Relaxed point defects in W2OsRh3 (Pmn21)

Each is one defect in a periodic cell, named by the atoms that it adds and removes. Nearby atoms may have rearranged, and its site needn't be the most stable one. Unless it was free, the lattice is the bulk crystal's, which may come from another functional.

One W vacancy (Os8Rh24W15), relaxed in r2SCAN:
47
Lattice="0 9.5056 0 0 -4.7528 -8.2908 -8.7489 4.7528 0" pbc="T T T"
Rh 0 -2.761 -8.236
Rh -4.365 1.991 -8.227
Rh 0 1.985 -8.236
Rh -4.383 6.744 -8.227
W 0 -0.451 -6.969
W -4.376 -0.386 -6.977
W -4.373 4.367 -6.977
Rh -2.2 -2.001 -6.889
Rh -6.549 2.752 -6.889
Rh -2.178 2.776 -6.887
W 0 4.432 -6.932
Rh -6.571 7.528 -6.887
Rh -6.555 0.446 -5.557
Rh -2.182 0.414 -5.564
Rh -6.567 5.166 -5.564
Rh -2.194 5.199 -5.557
W 0 2.002 -5.466
W -4.389 2.007 -5.449
W -4.36 6.759 -5.449
Os 0 -0.422 -4.196
Os -4.382 4.358 -4.176
Os 0 4.355 -4.214
Os -4.367 9.111 -4.176
Rh -6.583 2.784 -4.1
Rh -2.192 2.76 -4.094
Rh -6.557 7.513 -4.094
Rh -2.166 7.537 -4.1
W -2.194 5.134 -2.852
W -6.555 9.887 -2.852
W -2.176 0.391 -2.833
Rh 0 1.992 -2.772
W -6.573 5.144 -2.833
Rh -4.387 1.991 -2.749
Rh -4.362 6.744 -2.749
Rh 0 6.729 -2.748
Rh 0 -0.434 -1.399
Rh -4.382 4.326 -1.42
Rh 0 4.321 -1.426
Rh -4.367 9.079 -1.42
W -2.185 2.756 -1.308
W -6.563 7.509 -1.308
W -2.178 7.492 -1.309
W -6.571 12.244 -1.309
Os -2.185 5.143 -0.039
Os -6.556 5.16 -0.017
Os -6.564 9.896 -0.039
Os -2.193 9.913 -0.017

One Os vacancy (Os7Rh24W16), relaxed in r2SCAN:
47
Lattice="0 9.5056 0 0 -4.7528 -8.2908 -8.7489 4.7528 0" pbc="T T T"
Rh 0 -2.769 -8.242
Rh -4.377 1.991 -8.224
Rh 0 1.987 -8.234
Rh -4.372 6.743 -8.224
W -4.363 -0.375 -6.98
W 0 -0.376 -7.03
W -4.386 4.378 -6.98
W 0 4.38 -7.027
Rh -2.172 -1.978 -6.87
Rh -6.577 2.775 -6.87
Rh -2.191 2.772 -6.874
Rh -6.558 7.525 -6.874
Rh -6.567 0.437 -5.575
Rh -2.182 5.189 -5.575
Rh -2.128 0.397 -5.525
Rh -6.621 5.15 -5.525
W 0 -2.769 -5.37
W -4.374 2.003 -5.444
W 0 1.994 -5.44
W -4.375 6.755 -5.444
Os -4.359 4.373 -4.191
Os 0 4.366 -4.219
Os -4.39 9.125 -4.191
Rh -6.574 2.82 -4.093
Rh -2.18 2.752 -4.082
Rh -6.569 7.504 -4.082
Rh -2.175 7.573 -4.093
W -2.21 0.391 -2.855
W -6.539 5.144 -2.855
Rh 0 1.913 -2.764
W -2.175 5.128 -2.843
W -6.574 9.881 -2.843
Rh -4.378 1.98 -2.746
Rh -4.37 6.733 -2.746
Rh 0 6.729 -2.736
Rh 0 -0.433 -1.456
Rh -4.383 4.326 -1.423
Rh 0 4.306 -1.425
Rh -4.366 9.079 -1.423
W -2.195 2.741 -1.3
W -6.554 7.493 -1.3
W -2.182 7.499 -1.308
W -6.567 12.251 -1.308
Os -6.556 5.136 -0.036
Os -2.187 5.14 -0.046
Os -6.562 9.893 -0.046
Os -2.193 9.889 -0.036

One Rh vacancy (Os8Rh23W16), relaxed in r2SCAN:
47
Lattice="0 9.5056 0 0 -4.7528 -8.2908 -8.7489 4.7528 0" pbc="T T T"
Rh -4.369 1.995 -8.226
Rh 0 1.99 -8.227
Rh -4.38 6.748 -8.226
W -4.376 -0.386 -6.997
W 0 -0.387 -6.989
W -4.372 4.367 -6.997
W 0 4.395 -7.011
Rh -2.094 -2.035 -6.948
Rh -6.655 2.718 -6.948
Rh -2.182 2.768 -6.889
Rh -6.567 7.521 -6.889
Rh -6.566 0.431 -5.57
Rh -2.191 0.425 -5.568
Rh -6.557 5.178 -5.568
Rh -2.183 5.184 -5.57
W -4.38 2.002 -5.46
W -4.369 6.754 -5.46
W 0 -2.749 -5.436
W 0 2.007 -5.446
Os 0 -0.393 -4.173
Os -4.372 4.366 -4.181
Os 0 4.363 -4.169
Os -4.377 9.119 -4.181
Rh -6.555 2.765 -4.089
Rh -2.187 2.756 -4.087
Rh -6.562 7.508 -4.087
Rh -2.194 7.518 -4.089
W -2.183 0.374 -2.835
W -6.566 5.127 -2.835
W -2.191 5.121 -2.838
Rh 0 6.74 -2.753
W -6.558 9.874 -2.838
Rh -4.368 1.986 -2.738
Rh 0 1.974 -2.711
Rh -4.381 6.739 -2.738
Rh 0 -0.415 -1.416
Rh -4.379 4.318 -1.414
Rh 0 4.302 -1.407
Rh -4.37 9.071 -1.414
W -2.178 2.743 -1.298
W -6.57 7.495 -1.298
W -2.181 7.497 -1.304
W -6.568 12.249 -1.304
Os -2.181 5.125 -0.033
Os -6.564 5.175 -0.003
Os -6.568 9.878 -0.033
Os -2.185 9.928 -0.003
